Relaxed structures: PtCl3I

In PtCl3I, a fraction x of the Cl atoms was replaced by Br. Every composition used one cell of 10 atoms with 6 of these sites, and the atoms and the lattice relaxed.

PtCl3I (C2/m), relaxed in rev-vdW-DF2 (CP2K):
{"group": "C2/m", "cell": {"a": 11.009, "b": 7.591, "c": 7.921, "beta": 130.09}, "sites": [["Cl", "4i", 0.1928, 0, 0.181], ["Cl", "8j", 0.0038, 0.2471, 0.3], ["I", "4i", 0.2156, 0.5, 0.1836], ["Pt", "4g", 0, 0.2398, 0]]}

PtBr2ClI (C2/m), relaxed in r2SCAN+D3(BJ) (our DFT code):
{"group": "C2/m", "cell": {"a": 11.239, "b": 7.585, "c": 8.349, "beta": 130.3}, "sites": [["Br", "8j", 0.0105, 0.2478, 0.3068], ["Cl", "4i", 0.186, 0, 0.1631], ["I", "4i", 0.2058, 0.5, 0.166], ["Pt", "4g", 0, 0.242, 0]]}

PtBr2ClI (C2/m), relaxed in HSE06+D3(BJ) (our DFT code):
{"group": "C2/m", "cell": {"a": 11.132, "b": 7.5, "c": 8.196, "beta": 130.65}, "sites": [["Br", "8j", 0.012, 0.2484, 0.3111], ["Cl", "4i", 0.1873, 0, 0.1658], ["I", "4i", 0.2055, 0.5, 0.1684], ["Pt", "4g", 0, 0.241, 0]]}

PtBr2ClI (C2/m), relaxed in rev-vdW-DF2 (CP2K):
{"group": "C2/m", "cell": {"a": 11.087, "b": 7.678, "c": 8.512, "beta": 130.48}, "sites": [["Br", "8j", 0.2076, 0.2514, 0.6908], ["Cl", "4i", 0.0286, 0, 0.8366], ["I", "4i", 0.0512, 0.5, 0.8348], ["Pt", "4g", 0, 0.2406, 0]]}

Pt2Br5ClI2 (Cm), relaxed in r2SCAN+D3(BJ) (our DFT code):
{"group": "Cm", "cell": {"a": 11.439, "b": 7.649, "c": 8.336, "beta": 130.48}, "sites": [["Br", "2a", 0.1972, 0, 0.1776], ["Br", "4b", 0.007, 0.2485, 0.3049], ["Br", "4b", 0.4897, 0.2525, 0.6928], ["Cl", "2a", 0.3188, 0.5, 0.8395], ["I", "2a", 0.1998, 0.5, 0.1652], ["I", "2a", 0.2932, 0, 0.8243], ["Pt", "4b", 0.4988, 0.2563, 0.999]]}

Pt2Br5ClI2 (Cm), relaxed in HSE06+D3(BJ) (our DFT code):
{"group": "Cm", "cell": {"a": 11.337, "b": 7.563, "c": 8.177, "beta": 130.89}, "sites": [["Br", "2a", 0.1981, 0, 0.1806], ["Br", "4b", 0.0086, 0.2491, 0.3096], ["Br", "4b", 0.4886, 0.252, 0.6884], ["Cl", "2a", 0.3173, 0.5, 0.8362], ["I", "2a", 0.1996, 0.5, 0.1685], ["I", "2a", 0.2933, 0, 0.8211], ["Pt", "4b", 0.4986, 0.2573, 0.9988]]}

PtBr3I (C2/m), relaxed in r2SCAN+D3(BJ) (our DFT code):
{"group": "C2/m", "cell": {"a": 11.635, "b": 7.721, "c": 8.314, "beta": 130.82}, "sites": [["Br", "4i", 0.1926, 0, 0.1765], ["Br", "8j", 0.0062, 0.2488, 0.305], ["I", "4i", 0.2016, 0.5, 0.1767], ["Pt", "4g", 0, 0.2456, 0]]}

PtBr3I (C2/m), relaxed in HSE06+D3(BJ) (our DFT code):
{"group": "C2/m", "cell": {"a": 11.555, "b": 7.635, "c": 8.151, "beta": 131.41}, "sites": [["Br", "4i", 0.1939, 0, 0.1812], ["Br", "8j", 0.0067, 0.2492, 0.3088], ["I", "4i", 0.2017, 0.5, 0.1823], ["Pt", "4g", 0, 0.2447, 0]]}
